Relaxed structures from a DFT study of C on N's site next to C on N's site in Si2N2O (Cmc21)

They can include metastable forms, forms that only their symmetry keeps from distorting, and reference structures, such as a clean host or a free molecule. Many lattices were held, and may come from another functional. Learned potentials proposed many of the starting structures, and made any amorphous part.

A supercell with the defect (2 C, 30 N, 16 O and 32 Si atoms, charge +2), relaxed in r2SCAN:
80
Lattice="8.8847 5.501 0 4.4423 -8.2515 4.8559 4.4423 2.7505 -9.7118" pbc="T T T"
Si 5.927 1.858 -7.384
Si 11.754 1.92 -7.264
Si 10.49 4.687 -7.316
O 4.375 1.664 -7.085
O 8.938 4.281 -7.059
N 15.147 3.454 -6.776
N 6.883 0.646 -6.599
N 10.816 0.671 -6.529
N 11.379 3.436 -6.546
N 10.805 6.195 -6.54
N 6.617 3.214 -6.394
Si 7.425 1.591 -5.305
Si 5.791 -1.806 -5.21
Si 10.461 0.828 -4.871
Si 16.205 0.889 -4.915
Si 11.649 3.608 -4.879
Si 10.441 6.355 -4.859
Si 11.728 -1.953 -4.828
Si 5.956 3.642 -4.79
O 8.862 1.252 -4.724
O 13.223 4.063 -4.704
O 8.883 -4.342 -4.62
O 13.293 -1.62 -4.572
N 11.368 -3.481 -4.068
N 10.763 -0.698 -4.111
N 15.711 -0.556 -4.107
N 6.354 2.102 -4.099
N 11.368 2.083 -4.131
N 10.736 4.824 -4.114
C 6.686 -3.029 -4.007
C 6.998 -1.642 -3.949
Si 11.786 1.927 -2.472
Si 11.826 -3.64 -2.426
Si 10.491 -0.857 -2.419
Si 16.113 -0.781 -2.438
O 13.382 1.621 -2.385
Si 6.038 1.9 -2.416
Si 10.448 4.666 -2.428
Si 6.067 -3.528 -2.303
Si 7.355 -0.936 -2.26
O 4.468 1.573 -2.182
O 8.939 -1.179 -2.064
O 8.886 4.33 -2.126
N 11.402 -2.146 -1.693
N 6.968 0.648 -1.7
N 1.95 0.671 -1.684
N 10.901 0.663 -1.709
N 6.372 3.441 -1.681
N 11.435 3.438 -1.711
N 6.901 -4.823 -1.606
N 6.384 -2.085 -1.47
Si 10.477 0.824 -0.05
Si 2.892 -1.921 -0.034
Si 11.777 -1.93 -0.028
Si 1.567 0.817 -0.029
Si 7.341 0.846 -0.008
Si 5.982 3.615 -0.011
Si 7.277 -4.665 0.051
O 8.852 -4.24 0.186
Si 5.987 -1.908 0.152
O 13.32 -1.523 0.236
O 8.915 1.19 0.195
O 4.421 -1.535 0.357
N 1.89 -0.71 0.699
N 10.776 -0.724 0.662
N 11.454 2.048 0.683
N 6.43 2.115 0.732
N 6.974 -6.196 0.767
N 6.339 -3.455 0.831
N 11.415 -3.429 0.76
N 6.961 -0.65 0.789
Si 10.409 -0.88 2.316
Si 7.337 -6.349 2.438
Si 2.903 -3.594 2.351
Si 11.771 -3.578 2.44
Si 6 -3.619 2.49
O 8.874 -1.205 2.712
O 4.421 -3.939 2.764
N 11.388 -2.034 3.141
N 6.939 -4.857 3.216

A supercell with the defect (2 C, 30 N, 16 O and 32 Si atoms, charge +2), relaxed in HSE06:
80
Lattice="8.8847 5.501 0 4.4423 -8.2515 4.8559 4.4423 2.7505 -9.7118" pbc="T T T"
Si 5.928 1.854 -7.384
Si 11.754 1.922 -7.263
Si 10.493 4.686 -7.314
O 4.375 1.69 -7.097
O 8.936 4.299 -7.069
N 15.169 3.447 -6.77
N 6.87 0.642 -6.591
N 10.836 0.665 -6.525
N 11.366 3.43 -6.541
N 10.82 6.189 -6.535
N 6.641 3.199 -6.381
Si 7.428 1.616 -5.321
Si 5.798 -1.808 -5.213
Si 10.463 0.834 -4.873
Si 16.2 0.885 -4.914
Si 11.652 3.606 -4.878
Si 10.446 6.351 -4.858
Si 11.723 -1.954 -4.823
O 8.87 1.272 -4.76
Si 5.958 3.64 -4.784
O 13.228 4.053 -4.724
O 8.879 -4.357 -4.631
O 13.291 -1.638 -4.578
N 11.351 -3.477 -4.06
N 10.768 -0.691 -4.108
N 15.699 -0.555 -4.103
N 6.371 2.109 -4.094
N 11.366 2.086 -4.125
N 10.753 4.827 -4.108
C 6.693 -3.034 -3.996
C 6.99 -1.656 -3.94
Si 11.784 1.928 -2.468
Si 11.824 -3.639 -2.424
Si 10.489 -0.854 -2.418
Si 16.109 -0.78 -2.437
O 13.379 1.639 -2.383
Si 6.04 1.902 -2.416
Si 10.451 4.668 -2.426
Si 6.064 -3.531 -2.296
Si 7.349 -0.939 -2.254
O 4.468 1.59 -2.198
O 8.935 -1.16 -2.079
O 8.886 4.346 -2.14
N 11.385 -2.152 -1.689
N 6.952 0.641 -1.695
N 1.961 0.666 -1.678
N 10.907 0.66 -1.704
N 6.382 3.437 -1.676
N 11.423 3.435 -1.704
N 6.883 -4.832 -1.599
N 6.395 -2.094 -1.46
Si 2.889 -1.922 -0.032
Si 11.774 -1.932 -0.028
Si 1.564 0.817 -0.028
Si 7.335 0.843 -0.006
Si 10.476 0.824 -0.048
Si 5.982 3.612 -0.009
Si 7.274 -4.669 0.052
O 8.852 -4.259 0.166
Si 5.989 -1.913 0.157
O 13.322 -1.545 0.222
O 8.911 1.171 0.187
O 4.421 -1.557 0.352
N 1.901 -0.704 0.705
N 10.788 -0.72 0.666
N 6.438 2.117 0.737
N 11.438 2.054 0.689
N 6.962 -6.193 0.773
N 6.354 -3.453 0.838
N 11.402 -3.422 0.765
N 6.949 -0.647 0.794
Si 10.416 -0.879 2.315
Si 7.334 -6.349 2.44
Si 2.903 -3.588 2.352
Si 11.768 -3.578 2.441
Si 6.006 -3.617 2.494
O 8.877 -1.182 2.702
O 4.425 -3.915 2.753
N 11.376 -2.041 3.145
N 6.927 -4.864 3.224

A supercell with the defect (2 C, 30 N, 16 O and 32 Si atoms, charge +2), relaxed in PBEsol:
80
Lattice="8.8847 5.501 0 4.4423 -8.2515 4.8559 4.4423 2.7505 -9.7118" pbc="T T T"
Si 5.918 1.839 -7.391
Si 11.763 1.914 -7.264
Si 10.49 4.681 -7.319
O 4.367 1.629 -7.07
O 8.945 4.232 -7.04
N 15.128 3.455 -6.798
N 6.882 0.63 -6.6
N 11.412 3.444 -6.556
N 10.794 0.676 -6.539
N 10.782 6.2 -6.547
N 6.623 3.193 -6.39
Si 7.417 1.611 -5.316
Si 5.795 -1.762 -5.224
Si 10.447 0.833 -4.873
Si 16.202 0.905 -4.918
Si 11.658 3.616 -4.88
Si 10.436 6.364 -4.86
Si 11.727 -1.952 -4.824
Si 5.95 3.648 -4.786
O 8.852 1.274 -4.705
O 13.228 4.098 -4.676
O 8.88 -4.315 -4.59
O 13.287 -1.592 -4.541
N 11.38 -3.491 -4.073
N 10.738 -0.703 -4.119
N 15.712 -0.548 -4.115
N 6.328 2.097 -4.102
N 11.376 2.083 -4.142
N 10.718 4.824 -4.122
C 6.698 -3.014 -4.016
C 7.012 -1.632 -3.96
Si 11.793 1.919 -2.48
Si 11.836 -3.658 -2.426
Si 10.484 -0.868 -2.42
Si 16.109 -0.783 -2.444
O 13.389 1.582 -2.403
Si 6.031 1.897 -2.413
Si 10.445 4.657 -2.43
Si 6.069 -3.527 -2.316
Si 7.354 -0.933 -2.265
O 4.466 1.533 -2.154
O 8.888 4.287 -2.102
O 8.937 -1.212 -2.038
N 11.416 -2.154 -1.702
N 1.928 0.672 -1.694
N 6.989 0.658 -1.706
N 10.892 0.66 -1.719
N 6.349 3.45 -1.689
N 11.459 3.44 -1.722
N 6.917 -4.818 -1.613
N 6.357 -2.073 -1.48
Si 10.477 0.827 -0.054
Si 7.281 -4.655 0.049
Si 2.904 -1.917 -0.038
Si 11.784 -1.927 -0.032
Si 1.557 0.818 -0.032
Si 7.352 0.856 -0.01
Si 5.972 3.624 -0.012
O 8.851 -4.19 0.195
Si 5.982 -1.898 0.154
O 8.922 1.232 0.214
O 13.32 -1.481 0.256
O 4.42 -1.494 0.389
N 10.753 -0.733 0.648
N 1.871 -0.72 0.687
N 11.485 2.04 0.669
N 6.419 2.119 0.724
N 6.995 -6.197 0.759
N 6.32 -3.456 0.824
N 11.439 -3.435 0.752
N 6.984 -0.649 0.781
Si 2.913 -3.605 2.344
Si 10.403 -0.891 2.311
Si 7.341 -6.356 2.438
Si 11.779 -3.585 2.44
Si 5.995 -3.625 2.491
O 8.875 -1.249 2.738
O 4.422 -3.978 2.79
N 11.41 -2.03 3.129
N 6.955 -4.856 3.211

A supercell with the defect (2 C, 30 N, 16 O and 32 Si atoms, charge +2), relaxed in RPBE:
80
Lattice="8.8847 5.501 0 4.4423 -8.2515 4.8559 4.4423 2.7505 -9.7118" pbc="T T T"
Si 5.913 1.824 -7.391
Si 11.769 1.906 -7.266
Si 10.485 4.675 -7.321
O 4.366 1.56 -7.058
O 8.947 4.188 -7.03
N 15.1 3.461 -6.804
N 6.906 0.63 -6.603
N 11.438 3.45 -6.566
N 10.753 6.206 -6.555
N 10.768 0.681 -6.549
N 6.598 3.2 -6.399
Si 7.415 1.62 -5.314
Si 5.782 -1.753 -5.222
Si 10.443 0.842 -4.875
Si 16.213 0.912 -4.918
Si 11.665 3.628 -4.883
Si 10.427 6.373 -4.86
Si 11.732 -1.941 -4.829
Si 5.944 3.657 -4.784
O 8.854 1.321 -4.68
O 13.226 4.163 -4.667
O 8.887 -4.273 -4.569
O 13.285 -1.538 -4.53
N 11.406 2.081 -4.152
N 11.406 -3.493 -4.084
N 10.714 -0.706 -4.127
N 15.735 -0.552 -4.123
N 6.3 2.09 -4.112
N 10.688 4.818 -4.13
C 6.673 -3.014 -4.027
C 7.015 -1.628 -3.969
Si 11.801 1.911 -2.482
Si 11.843 -3.66 -2.43
Si 10.477 -0.874 -2.422
Si 16.117 -0.792 -2.445
O 13.39 1.522 -2.381
Si 6.024 1.886 -2.416
Si 10.439 4.646 -2.431
Si 6.065 -3.535 -2.32
Si 7.357 -0.942 -2.266
O 4.466 1.479 -2.136
O 8.888 4.237 -2.085
O 8.936 -1.265 -2.025
N 11.442 -2.145 -1.71
N 1.904 0.676 -1.703
N 7.019 0.663 -1.719
N 10.865 0.666 -1.727
N 11.486 3.445 -1.73
N 6.324 3.453 -1.7
N 6.958 -4.808 -1.626
N 6.323 -2.065 -1.493
Si 10.473 0.836 -0.053
Si 7.289 -4.647 0.048
Si 2.912 -1.911 -0.037
Si 11.789 -1.917 -0.03
Si 1.556 0.823 -0.032
Si 7.359 0.865 -0.013
Si 5.965 3.633 -0.016
O 8.851 -4.141 0.221
Si 5.975 -1.889 0.15
O 8.924 1.282 0.228
O 13.318 -1.431 0.274
O 4.42 -1.446 0.404
N 10.729 -0.737 0.643
N 7.019 -6.202 0.749
N 11.463 -3.439 0.745
N 1.849 -0.728 0.679
N 11.514 2.033 0.662
N 6.395 2.114 0.714
N 6.293 -3.461 0.812
N 7.009 -0.655 0.771
Si 2.919 -3.618 2.346
Si 10.397 -0.899 2.314
Si 7.347 -6.366 2.435
Si 11.785 -3.594 2.44
Si 5.989 -3.634 2.487
O 4.421 -4.029 2.806
O 8.876 -1.296 2.754
N 11.436 -2.024 3.122
N 6.981 -4.85 3.198
